Relaxed structures from a DFT study of the (1 1 -2 10)[1-100] symmetric tilt grain boundary in hcp Ru

They can include metastable forms and reference structures, such as a clean host or a free molecule. Learned potentials proposed many of the starting structures, and made any amorphous part.

One form of the boundary (Ru120), relaxed in r2SCAN:
120
Lattice="4.6836 0 0 0 14.1764 0 0 0 25.0416" pbc="T T T"
Ru 4.297 1.975 0.204
Ru 0.386 9.064 0.204
Ru 1.953 3.262 0.631
Ru 2.731 10.35 0.631
Ru 4.293 4.559 1.026
Ru 0.39 11.647 1.026
Ru 1.946 5.865 1.461
Ru 2.737 12.953 1.461
Ru 0.405 0.06 1.855
Ru 4.278 7.148 1.855
Ru 2.756 1.335 2.294
Ru 1.928 8.424 2.294
Ru 0.394 2.604 2.658
Ru 4.29 9.692 2.658
Ru 2.722 3.933 3.028
Ru 1.962 11.021 3.028
Ru 0.385 5.206 3.444
Ru 4.298 12.295 3.444
Ru 2.701 6.525 3.942
Ru 1.982 13.614 3.942
Ru 4.314 0.697 4.356
Ru 0.369 7.786 4.356
Ru 1.932 1.979 4.698
Ru 2.751 9.068 4.698
Ru 4.361 3.298 5.002
Ru 0.323 10.387 5.002
Ru 1.87 4.664 5.507
Ru 2.814 11.752 5.507
Ru 4.215 5.71 5.818
Ru 0.469 12.798 5.818
Ru 2.724 0.097 6.465
Ru 1.96 7.185 6.465
Ru 2.782 2.843 6.944
Ru 1.902 9.931 6.944
Ru 0.473 1.751 6.975
Ru 4.211 8.839 6.975
Ru 4.412 6.502 8.018
Ru 0.271 13.59 8.018
Ru 1.968 5.119 8.212
Ru 2.716 12.207 8.212
Ru 4.39 3.832 8.663
Ru 0.293 10.92 8.663
Ru 1.9 2.473 9.185
Ru 2.783 9.561 9.185
Ru 4.248 1.308 9.518
Ru 0.436 8.396 9.518
Ru 2.724 7.052 9.892
Ru 1.96 14.14 9.892
Ru 0.447 5.743 10.304
Ru 4.237 12.831 10.304
Ru 2.751 4.456 10.692
Ru 1.933 11.544 10.692
Ru 0.383 3.193 11.132
Ru 4.3 10.282 11.132
Ru 2.718 1.864 11.523
Ru 1.966 8.952 11.523
Ru 0.378 0.593 11.942
Ru 4.305 7.682 11.942
Ru 1.972 6.39 12.34
Ru 2.711 13.479 12.34
Ru 4.297 5.113 12.725
Ru 0.386 12.201 12.725
Ru 1.953 3.826 13.152
Ru 2.731 10.914 13.152
Ru 4.293 2.53 13.546
Ru 0.39 9.618 13.546
Ru 1.946 1.224 13.982
Ru 2.737 8.312 13.982
Ru 0.405 7.028 14.376
Ru 4.278 14.116 14.376
Ru 2.756 5.753 14.815
Ru 1.928 12.841 14.815
Ru 0.394 4.484 15.179
Ru 4.29 11.573 15.179
Ru 2.722 3.155 15.549
Ru 1.962 10.244 15.549
Ru 0.385 1.882 15.965
Ru 4.298 8.97 15.965
Ru 2.701 0.563 16.463
Ru 1.982 7.651 16.463
Ru 4.314 6.391 16.876
Ru 0.369 13.479 16.876
Ru 1.932 5.109 17.219
Ru 2.751 12.197 17.219
Ru 4.361 3.79 17.523
Ru 0.323 10.878 17.523
Ru 1.87 2.424 18.027
Ru 2.814 9.512 18.027
Ru 4.215 1.378 18.339
Ru 0.469 8.467 18.339
Ru 2.724 6.991 18.985
Ru 1.96 14.08 18.985
Ru 2.782 4.245 19.465
Ru 0.473 5.338 19.495
Ru 1.902 11.334 19.465
Ru 4.211 12.426 19.495
Ru 4.412 0.586 20.539
Ru 0.271 7.674 20.539
Ru 1.968 1.97 20.733
Ru 2.716 9.058 20.733
Ru 4.39 3.256 21.183
Ru 0.293 10.345 21.183
Ru 1.9 4.615 21.706
Ru 2.783 11.704 21.706
Ru 4.248 5.78 22.039
Ru 0.436 12.869 22.039
Ru 2.724 0.036 22.413
Ru 1.96 7.125 22.413
Ru 0.447 1.345 22.825
Ru 4.237 8.433 22.825
Ru 2.751 2.632 23.213
Ru 1.933 9.721 23.213
Ru 0.383 3.895 23.652
Ru 4.3 10.983 23.652
Ru 2.718 5.225 24.044
Ru 1.966 12.313 24.044
Ru 0.378 6.495 24.462
Ru 4.305 13.583 24.462
Ru 1.972 0.698 24.86
Ru 2.711 7.786 24.86

One form of the boundary (Ru120), relaxed in r2SCAN:
120
Lattice="4.6836 0 0 0 14.1764 0 0 0 25.0151" pbc="T T T"
Ru 3.92 2.782 0.235
Ru 0.019 9.879 0.163
Ru 2.364 11.193 0.54
Ru 1.585 4.08 0.62
Ru 3.924 5.356 1.018
Ru 0.014 12.457 0.989
Ru 1.608 6.681 1.396
Ru 2.338 13.77 1.403
Ru 0.022 0.855 1.831
Ru 3.933 7.96 1.812
Ru 1.569 9.26 2.194
Ru 2.365 2.154 2.301
Ru 3.981 10.55 2.552
Ru 0.025 3.441 2.67
Ru 1.536 11.874 3.018
Ru 2.379 4.749 3.077
Ru 0.093 6.001 3.339
Ru 3.864 13.046 3.334
Ru 2.285 7.364 3.809
Ru 1.628 0.218 3.901
Ru 3.94 1.518 4.325
Ru 0.116 8.728 4.32
Ru 2.441 10.017 4.474
Ru 1.617 2.816 4.719
Ru 3.938 4.105 5.113
Ru 1.546 5.352 5.533
Ru 3.865 6.658 5.541
Ru 2.266 12.304 5.605
Ru 4.664 13.392 5.573
Ru 0.014 10.728 6.124
Ru 3.114 2.282 6.704
Ru 2.249 9.31 6.727
Ru 0.837 1.242 6.856
Ru 0.02 8.212 7.131
Ru 2.247 6.848 7.537
Ru 3.068 13.996 7.451
Ru 0.008 5.495 7.715
Ru 0.804 12.674 7.831
Ru 2.287 4.309 8.137
Ru 3.11 11.378 8.17
Ru 0.006 3.018 8.611
Ru 0.767 10.169 8.643
Ru 2.296 1.697 9.034
Ru 3.118 8.819 9.095
Ru 4.667 0.433 9.452
Ru 0.741 7.527 9.51
Ru 3.095 6.2 9.849
Ru 2.337 13.303 9.842
Ru 0.757 4.923 10.202
Ru 4.654 12.034 10.251
Ru 3.105 3.65 10.645
Ru 2.322 10.747 10.675
Ru 0.745 2.354 11.03
Ru 4.672 9.477 11.082
Ru 3.104 1.056 11.473
Ru 2.319 8.156 11.476
Ru 4.654 6.858 11.881
Ru 0.769 13.95 11.87
Ru 2.308 5.562 12.26
Ru 3.107 12.664 12.323
Ru 4.665 4.297 12.67
Ru 0.763 11.394 12.742
Ru 2.319 2.984 13.048
Ru 3.098 10.096 13.127
Ru 4.67 1.72 13.496
Ru 0.76 8.82 13.526
Ru 2.345 0.406 13.911
Ru 3.076 7.495 13.904
Ru 0.751 6.216 14.32
Ru 4.661 13.321 14.338
Ru 3.114 4.916 14.701
Ru 2.318 12.023 14.808
Ru 0.702 3.626 15.06
Ru 4.658 10.736 15.177
Ru 3.148 2.302 15.526
Ru 2.305 9.428 15.585
Ru 0.819 1.13 15.841
Ru 4.59 8.176 15.847
Ru 2.399 6.812 16.317
Ru 3.056 13.958 16.408
Ru 4.568 5.448 16.828
Ru 0.744 12.658 16.832
Ru 2.243 4.159 16.981
Ru 3.067 11.361 17.226
Ru 0.746 10.071 17.621
Ru 0.819 7.518 18.049
Ru 3.137 8.824 18.041
Ru 0.02 0.784 18.08
Ru 2.417 1.872 18.112
Ru 4.669 3.449 18.632
Ru 2.435 4.867 19.235
Ru 1.57 11.895 19.212
Ru 3.847 12.934 19.363
Ru 4.664 5.964 19.638
Ru 1.616 0.18 19.958
Ru 2.437 7.328 20.045
Ru 4.676 8.681 20.223
Ru 3.88 1.502 20.338
Ru 2.396 9.868 20.644
Ru 1.574 2.799 20.678
Ru 4.678 11.158 21.118
Ru 3.917 4.007 21.15
Ru 2.387 12.48 21.541
Ru 1.566 5.358 21.602
Ru 3.943 6.649 22.017
Ru 0.017 13.744 21.96
Ru 2.347 0.873 22.35
Ru 1.588 7.976 22.356
Ru 3.927 9.253 22.71
Ru 0.029 2.142 22.759
Ru 2.361 3.43 23.182
Ru 1.579 10.526 23.153
Ru 3.939 11.822 23.538
Ru 0.012 4.699 23.589
Ru 2.364 6.021 23.984
Ru 1.58 13.12 23.981
Ru 3.914 0.227 24.378
Ru 0.03 7.319 24.388
Ru 1.576 1.513 24.831
Ru 2.376 8.614 24.768

One form of the boundary (Ru120), relaxed in r2SCAN:
120
Lattice="4.6836 0 0 0 14.1764 0 0 0 24.9204" pbc="T T T"
Ru 0.016 4.203 0.217
Ru 3.944 11.284 0.223
Ru 1.593 12.554 0.646
Ru 2.371 5.472 0.656
Ru 3.931 13.85 1.045
Ru 0.016 6.781 1.064
Ru 1.581 0.947 1.44
Ru 2.385 8.054 1.463
Ru 3.937 2.249 1.858
Ru 0.035 9.354 1.912
Ru 1.576 3.563 2.233
Ru 2.394 10.658 2.273
Ru 3.909 4.844 2.677
Ru 0.051 11.926 2.708
Ru 1.543 6.083 3.035
Ru 2.401 13.213 3.046
Ru 0.014 0.333 3.486
Ru 3.973 7.44 3.506
Ru 2.364 1.646 3.839
Ru 1.611 8.763 3.898
Ru 4.653 2.947 4.24
Ru 3.981 10.003 4.36
Ru 1.602 11.301 4.742
Ru 2.37 4.189 4.759
Ru 3.907 12.509 5.129
Ru 4.637 5.387 5.166
Ru 2.302 6.634 5.307
Ru 1.712 13.945 5.386
Ru 3.71 1.411 6.041
Ru 1.43 2.256 6.21
Ru 0.912 9.344 6.314
Ru 3.316 8.5 6.484
Ru 0.63 6.857 7.138
Ru 0.04 13.722 7.217
Ru 3.119 5.421 7.395
Ru 2.388 12.476 7.358
Ru 0.739 4.213 7.782
Ru 4.655 11.277 7.765
Ru 3.044 2.915 8.164
Ru 2.372 10.035 8.284
Ru 0.731 1.675 8.626
Ru 4.661 8.735 8.685
Ru 3.052 0.352 9.018
Ru 2.328 7.421 9.039
Ru 4.624 6.125 9.478
Ru 0.799 13.171 9.49
Ru 2.291 4.838 9.816
Ru 3.116 11.932 9.847
Ru 4.631 3.569 10.252
Ru 0.766 10.651 10.291
Ru 2.307 2.265 10.612
Ru 3.089 9.337 10.666
Ru 4.641 0.966 11.062
Ru 0.761 8.036 11.084
Ru 3.095 6.762 11.479
Ru 2.326 13.87 11.46
Ru 0.749 5.466 11.878
Ru 4.655 12.561 11.868
Ru 3.081 4.196 12.302
Ru 2.325 11.291 12.307
Ru 0.74 2.892 12.683
Ru 4.667 9.974 12.677
Ru 3.091 1.623 13.106
Ru 2.313 8.704 13.116
Ru 0.753 0.327 13.505
Ru 4.667 7.395 13.524
Ru 2.299 6.122 13.923
Ru 3.103 13.229 13.9
Ru 0.747 11.927 14.318
Ru 4.648 4.823 14.372
Ru 2.29 3.519 14.733
Ru 3.108 10.614 14.693
Ru 0.774 9.333 15.138
Ru 4.633 2.25 15.168
Ru 2.283 0.963 15.506
Ru 3.14 8.094 15.495
Ru 4.67 13.843 15.946
Ru 0.71 6.736 15.967
Ru 2.32 12.53 16.299
Ru 3.073 5.413 16.359
Ru 0.03 11.229 16.7
Ru 0.703 4.174 16.82
Ru 3.081 2.875 17.202
Ru 2.313 9.987 17.22
Ru 0.777 1.668 17.589
Ru 0.047 8.789 17.627
Ru 2.972 0.231 17.846
Ru 2.381 7.543 17.767
Ru 0.974 12.765 18.501
Ru 3.254 11.921 18.67
Ru 3.772 4.832 18.774
Ru 1.368 5.677 18.944
Ru 4.053 7.319 19.598
Ru 4.644 0.455 19.677
Ru 2.295 1.701 19.818
Ru 1.565 8.756 19.855
Ru 0.028 2.899 20.225
Ru 3.944 9.964 20.243
Ru 1.639 11.262 20.625
Ru 2.312 4.141 20.745
Ru 0.022 5.442 21.146
Ru 3.953 12.502 21.086
Ru 2.356 6.755 21.499
Ru 1.632 13.825 21.478
Ru 3.885 1.005 21.95
Ru 0.059 8.051 21.938
Ru 1.568 2.245 22.307
Ru 2.392 9.338 22.276
Ru 0.052 10.607 22.712
Ru 3.918 3.526 22.751
Ru 1.595 4.839 23.126
Ru 2.377 11.911 23.072
Ru 3.923 6.141 23.544
Ru 0.043 13.211 23.522
Ru 2.358 0.307 23.921
Ru 1.589 7.415 23.94
Ru 0.029 1.616 24.328
Ru 3.935 8.711 24.338
Ru 2.358 2.886 24.767
Ru 1.602 9.98 24.762

One form of the boundary (Ru238), relaxed in r2SCAN:
238
Lattice="9.3673 0 0 0 14.1764 0 0 0 24.8644" pbc="T T T"
Ru 6.642 2.264 0.245
Ru 7.407 9.338 0.235
Ru 1.955 2.267 0.256
Ru 2.725 9.335 0.255
Ru 8.977 3.562 0.638
Ru 5.069 10.624 0.65
Ru 4.298 3.553 0.652
Ru 0.39 10.615 0.664
Ru 6.642 4.841 1.047
Ru 7.413 11.909 1.046
Ru 1.96 4.838 1.067
Ru 2.725 11.912 1.057
Ru 4.293 6.116 1.468
Ru 8.998 6.123 1.484
Ru 0.373 13.2 1.468
Ru 5.054 13.201 1.465
Ru 7.415 0.336 1.848
Ru 6.64 7.412 1.849
Ru 2.728 0.34 1.856
Ru 1.958 7.417 1.889
Ru 0.397 1.62 2.294
Ru 5.085 1.617 2.286
Ru 4.272 8.689 2.305
Ru 8.978 8.68 2.287
Ru 2.744 2.911 2.693
Ru 7.416 2.91 2.692
Ru 1.955 9.966 2.707
Ru 6.632 9.987 2.681
Ru 0.413 4.189 3.104
Ru 5.089 4.195 3.095
Ru 4.279 11.264 3.09
Ru 8.969 11.264 3.08
Ru 7.46 5.476 3.439
Ru 1.913 12.553 3.446
Ru 6.598 12.56 3.437
Ru 2.737 5.528 3.538
Ru 0.425 6.791 3.938
Ru 5.042 6.791 3.878
Ru 4.329 13.888 3.873
Ru 9.012 13.886 3.87
Ru 1.924 1.047 4.33
Ru 6.602 1.031 4.319
Ru 7.454 8.108 4.324
Ru 2.743 8.008 4.4
Ru 4.254 2.197 4.67
Ru 8.925 2.198 4.668
Ru 0.443 9.248 4.674
Ru 5.134 9.28 4.675
Ru 2.041 3.613 5.115
Ru 6.747 3.61 5.112
Ru 2.631 10.67 5.118
Ru 7.33 10.682 5.086
Ru 5.102 12.045 5.536
Ru 0.41 12.053 5.542
Ru 4.237 5.015 5.588
Ru 8.977 4.964 5.561
Ru 6.667 6.179 5.718
Ru 2.709 13.259 5.714
Ru 7.387 13.266 5.712
Ru 0.38 0.207 6.867
Ru 5.081 0.204 6.867
Ru 2.716 1.68 6.867
Ru 7.39 1.682 6.867
Ru 0.365 2.918 6.867
Ru 5.029 2.964 6.867
Ru 2.082 5.907 6.867
Ru 4.325 7.335 6.867
Ru 8.96 7.313 6.867
Ru 1.98 8.669 6.867
Ru 6.689 8.8 6.867
Ru 4.327 10.035 6.867
Ru 9.032 10.028 6.867
Ru 6.667 6.179 8.016
Ru 2.709 13.259 8.02
Ru 7.387 13.266 8.022
Ru 4.237 5.015 8.146
Ru 8.977 4.964 8.173
Ru 5.102 12.045 8.198
Ru 0.41 12.053 8.192
Ru 2.041 3.613 8.619
Ru 6.747 3.61 8.622
Ru 2.631 10.67 8.616
Ru 7.33 10.682 8.648
Ru 4.254 2.197 9.064
Ru 8.925 2.198 9.066
Ru 0.443 9.248 9.06
Ru 5.134 9.28 9.059
Ru 2.743 8.008 9.334
Ru 1.924 1.047 9.404
Ru 6.602 1.031 9.415
Ru 7.454 8.108 9.41
Ru 0.425 6.791 9.796
Ru 5.042 6.791 9.856
Ru 4.329 13.888 9.861
Ru 9.012 13.886 9.864
Ru 2.737 5.528 10.196
Ru 7.46 5.476 10.295
Ru 1.913 12.553 10.288
Ru 6.598 12.56 10.298
Ru 0.413 4.189 10.63
Ru 5.089 4.195 10.639
Ru 4.279 11.264 10.644
Ru 8.969 11.264 10.654
Ru 2.744 2.911 11.041
Ru 7.416 2.91 11.043
Ru 1.955 9.966 11.027
Ru 6.632 9.987 11.053
Ru 0.397 1.62 11.44
Ru 5.085 1.617 11.448
Ru 4.272 8.689 11.429
Ru 8.978 8.68 11.447
Ru 1.958 7.417 11.845
Ru 2.728 0.34 11.878
Ru 7.415 0.336 11.886
Ru 6.64 7.412 11.885
Ru 4.293 6.116 12.266
Ru 8.998 6.123 12.25
Ru 0.373 13.2 12.266
Ru 5.054 13.201 12.269
Ru 1.96 4.838 12.667
Ru 6.642 4.841 12.687
Ru 2.725 11.912 12.677
Ru 7.413 11.909 12.689
Ru 4.298 3.553 13.082
Ru 8.977 3.562 13.096
Ru 0.39 10.615 13.07
Ru 5.069 10.624 13.084
Ru 1.955 2.267 13.478
Ru 6.642 2.264 13.489
Ru 2.725 9.335 13.479
Ru 7.407 9.338 13.499
Ru 4.314 0.976 13.897
Ru 8.994 0.976 13.9
Ru 0.37 8.053 13.916
Ru 5.074 8.06 13.9
Ru 2.727 6.764 14.282
Ru 7.409 6.759 14.321
Ru 1.952 13.84 14.28
Ru 6.639 13.837 14.288
Ru 0.39 5.496 14.719
Ru 5.095 5.488 14.737
Ru 4.283 12.56 14.718
Ru 8.97 12.557 14.726
Ru 2.735 4.189 15.114
Ru 7.412 4.211 15.139
Ru 1.952 11.266 15.124
Ru 6.624 11.265 15.126
Ru 0.398 2.912 15.512
Ru 5.088 2.912 15.522
Ru 4.278 9.982 15.527
Ru 8.954 9.988 15.536
Ru 2.769 1.617 15.869
Ru 7.454 1.623 15.878
Ru 1.907 8.701 15.871
Ru 6.63 8.649 15.97
Ru 0.355 0.291 16.302
Ru 5.039 0.288 16.305
Ru 4.325 7.386 16.311
Ru 8.942 7.385 16.37
Ru 1.914 6.068 16.756
Ru 6.624 6.169 16.832
Ru 2.765 13.146 16.751
Ru 7.443 13.13 16.762
Ru 4.233 4.897 17.108
Ru 8.925 4.928 17.107
Ru 0.442 11.979 17.1
Ru 5.113 11.979 17.102
Ru 2.037 3.494 17.518
Ru 2.62 10.566 17.544
Ru 7.326 10.564 17.547
Ru 6.737 3.506 17.55
Ru 4.265 2.132 17.969
Ru 8.957 2.124 17.974
Ru 0.39 9.212 17.993
Ru 5.13 9.162 18.021
Ru 1.98 0.911 18.144
Ru 6.658 0.917 18.146
Ru 2.701 7.998 18.15
Ru 0.335 4.148 19.299
Ru 5.04 4.141 19.299
Ru 2.678 5.377 19.299
Ru 7.387 5.507 19.299
Ru 5.042 6.841 19.299
Ru 0.407 6.863 19.299
Ru 7.286 8.27 19.299
Ru 4.338 11.212 19.299
Ru 9.002 11.259 19.299
Ru 1.977 12.494 19.299
Ru 6.651 12.496 19.299
Ru 4.286 13.972 19.299
Ru 8.987 13.969 19.299
Ru 2.701 7.998 20.449
Ru 1.98 0.911 20.454
Ru 6.658 0.917 20.453
Ru 4.265 2.132 20.63
Ru 8.957 2.124 20.625
Ru 0.39 9.212 20.605
Ru 5.13 9.162 20.578
Ru 6.737 3.506 21.048
Ru 2.037 3.494 21.081
Ru 2.62 10.566 21.054
Ru 7.326 10.564 21.052
Ru 4.233 4.897 21.491
Ru 8.925 4.928 21.492
Ru 0.442 11.979 21.499
Ru 5.113 11.979 21.497
Ru 1.914 6.068 21.843
Ru 6.624 6.169 21.767
Ru 2.765 13.146 21.847
Ru 7.443 13.13 21.836
Ru 8.942 7.385 22.229
Ru 0.355 0.291 22.297
Ru 5.039 0.288 22.293
Ru 4.325 7.386 22.288
Ru 6.63 8.649 22.629
Ru 2.769 1.617 22.73
Ru 7.454 1.623 22.72
Ru 1.907 8.701 22.728
Ru 0.398 2.912 23.087
Ru 5.088 2.912 23.077
Ru 4.278 9.982 23.071
Ru 8.954 9.988 23.062
Ru 2.735 4.189 23.485
Ru 7.412 4.211 23.459
Ru 1.952 11.266 23.475
Ru 6.624 11.265 23.473
Ru 0.39 5.496 23.88
Ru 5.095 5.488 23.862
Ru 4.283 12.56 23.88
Ru 8.97 12.557 23.873
Ru 2.727 6.764 24.317
Ru 7.409 6.759 24.277
Ru 1.952 13.84 24.319
Ru 6.639 13.837 24.311
Ru 4.314 0.976 24.701
Ru 8.994 0.976 24.698
Ru 0.37 8.053 24.683
Ru 5.074 8.06 24.699

The cleaved cell (Ru120, net moment 2.7 μB), relaxed in r2SCAN:
120
Lattice="4.6836 0 0 0 14.1764 0 0 0 37.9204" pbc="T T F"
Ru 0.772 9.267 6.595
Ru 3.064 8.078 6.964
Ru 0.758 6.796 7.351
Ru 4.643 13.793 7.394
Ru 3.091 5.538 7.742
Ru 2.348 12.604 7.741
Ru 0.761 4.217 8.142
Ru 4.66 11.308 8.074
Ru 2.334 10.061 8.442
Ru 3.077 2.945 8.534
Ru 0.75 1.663 8.861
Ru 4.649 8.702 8.888
Ru 3.072 0.387 9.241
Ru 2.316 7.412 9.291
Ru 4.656 6.119 9.702
Ru 0.774 13.221 9.685
Ru 2.308 4.842 10.089
Ru 3.1 11.937 10.072
Ru 4.644 3.55 10.507
Ru 0.761 10.646 10.501
Ru 2.304 2.265 10.885
Ru 3.087 9.36 10.886
Ru 4.647 0.989 11.3
Ru 0.754 8.057 11.309
Ru 3.095 6.768 11.732
Ru 2.316 13.877 11.699
Ru 0.75 5.469 12.129
Ru 4.654 12.565 12.082
Ru 2.317 11.293 12.53
Ru 3.087 4.199 12.566
Ru 0.744 2.901 12.948
Ru 4.662 9.983 12.912
Ru 3.093 1.624 13.347
Ru 2.311 8.707 13.34
Ru 0.748 0.325 13.735
Ru 4.675 7.41 13.765
Ru 3.103 13.228 14.125
Ru 2.3 6.132 14.173
Ru 0.743 11.93 14.544
Ru 4.654 4.83 14.622
Ru 3.102 10.621 14.925
Ru 2.292 3.528 14.981
Ru 4.631 2.255 15.41
Ru 0.773 9.338 15.365
Ru 2.282 0.969 15.745
Ru 3.137 8.099 15.733
Ru 0.711 6.747 16.211
Ru 4.668 13.845 16.174
Ru 2.312 12.537 16.523
Ru 3.076 5.422 16.607
Ru 0.026 11.233 16.93
Ru 0.703 4.176 17.071
Ru 3.087 2.879 17.436
Ru 2.313 9.99 17.424
Ru 0.784 1.661 17.818
Ru 0.045 8.792 17.855
Ru 2.383 7.553 18.01
Ru 2.975 0.23 18.08
Ru 0.97 12.766 18.736
Ru 3.248 11.918 18.897
Ru 3.778 4.83 19.023
Ru 1.372 5.678 19.184
Ru 4.051 7.318 19.84
Ru 4.643 0.465 19.91
Ru 2.298 1.703 20.066
Ru 1.558 8.749 20.102
Ru 0.029 2.902 20.496
Ru 3.939 9.967 20.484
Ru 1.639 11.264 20.85
Ru 2.317 4.145 20.99
Ru 3.95 12.51 21.313
Ru 0.03 5.449 21.398
Ru 2.358 6.757 21.746
Ru 1.631 13.835 21.709
Ru 3.889 1.011 22.188
Ru 0.06 8.057 22.175
Ru 2.395 9.343 22.51
Ru 1.569 2.249 22.555
Ru 0.05 10.616 22.939
Ru 3.924 3.532 22.995
Ru 2.372 11.918 23.298
Ru 1.599 4.842 23.376
Ru 0.042 13.22 23.747
Ru 3.924 6.14 23.795
Ru 2.351 0.321 24.155
Ru 1.595 7.414 24.186
Ru 0.031 1.619 24.581
Ru 3.933 8.712 24.574
Ru 2.364 2.895 25.008
Ru 1.599 9.989 24.972
Ru 0.025 4.205 25.39
Ru 3.939 11.288 25.355
Ru 2.372 5.476 25.838
Ru 1.592 12.557 25.791
Ru 0.026 6.789 26.221
Ru 3.931 13.856 26.188
Ru 1.588 0.968 26.611
Ru 2.379 8.077 26.621
Ru 3.94 2.271 27.035
Ru 0.038 9.353 27.036
Ru 1.582 3.558 27.42
Ru 2.382 10.638 27.414
Ru 3.926 4.848 27.848
Ru 0.035 11.931 27.831
Ru 1.569 6.132 28.236
Ru 2.37 13.208 28.219
Ru 0.026 0.324 28.63
Ru 3.954 7.475 28.68
Ru 2.377 1.614 29.033
Ru 1.592 8.751 29.059
Ru 3.949 10.033 29.386
Ru 0.008 2.973 29.478
Ru 2.366 4.219 29.846
Ru 1.581 11.305 29.778
Ru 4.678 5.516 30.18
Ru 3.935 12.626 30.178
Ru 2.383 6.705 30.527
Ru 1.585 13.884 30.569
Ru 3.962 0.99 30.957
Ru 1.57 2.178 31.325

The cleaved cell (Ru120, net moment 1.7 μB), relaxed in r2SCAN:
120
Lattice="4.6836 0 0 0 14.1764 0 0 0 37.9204" pbc="T T F"
Ru 2.26 6.028 6.61
Ru 4.646 4.854 6.977
Ru 2.278 3.556 7.357
Ru 4.627 2.309 7.746
Ru 0.728 9.283 7.775
Ru 2.287 1.006 8.138
Ru 3.05 8.024 8.143
Ru 0.711 6.807 8.475
Ru 4.633 13.872 8.541
Ru 3.077 5.478 8.909
Ru 2.311 12.607 8.916
Ru 0.719 4.182 9.302
Ru 4.635 11.31 9.255
Ru 2.314 10.029 9.645
Ru 3.071 2.888 9.71
Ru 0.724 1.607 10.088
Ru 4.621 8.698 10.083
Ru 3.075 0.32 10.483
Ru 2.287 7.415 10.517
Ru 4.638 6.123 10.931
Ru 0.733 13.202 10.885
Ru 2.288 4.82 11.324
Ru 3.079 11.914 11.273
Ru 4.628 3.538 11.749
Ru 0.737 10.634 11.699
Ru 2.291 2.245 12.132
Ru 3.068 9.339 12.096
Ru 4.627 0.954 12.528
Ru 0.731 8.043 12.529
Ru 2.289 13.847 12.923
Ru 3.079 6.752 12.951
Ru 4.634 12.548 13.303
Ru 0.727 5.455 13.366
Ru 2.296 11.274 13.735
Ru 3.066 4.189 13.802
Ru 4.642 9.968 14.114
Ru 0.724 2.888 14.195
Ru 3.069 1.602 14.581
Ru 2.292 8.696 14.558
Ru 0.726 0.313 14.974
Ru 4.653 7.397 14.978
Ru 3.081 13.207 15.348
Ru 2.283 6.117 15.39
Ru 4.634 4.81 15.843
Ru 0.725 11.914 15.761
Ru 3.081 10.602 16.139
Ru 2.275 3.504 16.214
Ru 4.61 2.233 16.633
Ru 0.752 9.324 16.581
Ru 3.12 8.079 16.946
Ru 2.262 0.939 16.978
Ru 0.696 6.726 17.416
Ru 4.644 13.822 17.404
Ru 2.289 12.509 17.745
Ru 3.055 5.395 17.82
Ru 0.005 11.212 18.144
Ru 0.681 4.155 18.287
Ru 3.057 2.861 18.652
Ru 2.292 9.965 18.662
Ru 0.754 1.647 19.052
Ru 0.026 8.77 19.079
Ru 2.366 7.522 19.226
Ru 2.947 0.206 19.31
Ru 0.953 12.732 19.963
Ru 3.233 11.895 20.118
Ru 3.772 4.802 20.251
Ru 1.366 5.652 20.426
Ru 4.624 0.433 21.138
Ru 4.043 7.29 21.051
Ru 2.284 1.676 21.29
Ru 1.548 8.738 21.302
Ru 0.02 2.873 21.708
Ru 3.931 9.95 21.689
Ru 1.625 11.247 22.071
Ru 2.304 4.12 22.216
Ru 3.941 12.481 22.543
Ru 0.009 5.421 22.626
Ru 1.623 13.816 22.936
Ru 2.347 6.733 22.955
Ru 3.875 0.993 23.413
Ru 0.046 8.018 23.398
Ru 2.384 9.316 23.721
Ru 1.551 2.228 23.788
Ru 0.039 10.583 24.145
Ru 3.909 3.507 24.231
Ru 2.359 11.895 24.515
Ru 1.586 4.811 24.615
Ru 3.915 6.113 25.019
Ru 0.028 13.188 24.983
Ru 2.338 0.296 25.381
Ru 1.588 7.385 25.4
Ru 0.018 1.588 25.818
Ru 3.921 8.679 25.79
Ru 2.347 2.868 26.243
Ru 1.594 9.966 26.178
Ru 0.008 4.182 26.638
Ru 3.926 11.263 26.573
Ru 1.594 12.55 27.012
Ru 2.362 5.464 27.062
Ru 3.916 13.848 27.415
Ru 0.031 6.754 27.454
Ru 1.567 0.934 27.843
Ru 2.367 8.043 27.836
Ru 0.03 9.331 28.224
Ru 3.914 2.232 28.257
Ru 2.369 10.612 28.616
Ru 1.556 3.52 28.653
Ru 0.035 11.893 29.017
Ru 3.948 4.875 29.107
Ru 1.585 6.134 29.458
Ru 2.327 13.23 29.466
Ru 3.937 7.446 29.805
Ru 0.024 0.354 29.869
Ru 2.337 1.615 30.208
Ru 1.579 8.732 30.19
Ru 4.669 2.877 30.575
Ru 3.921 10.002 30.567
Ru 2.383 4.095 30.949
Ru 1.606 11.288 30.954
Ru 3.922 12.479 31.31
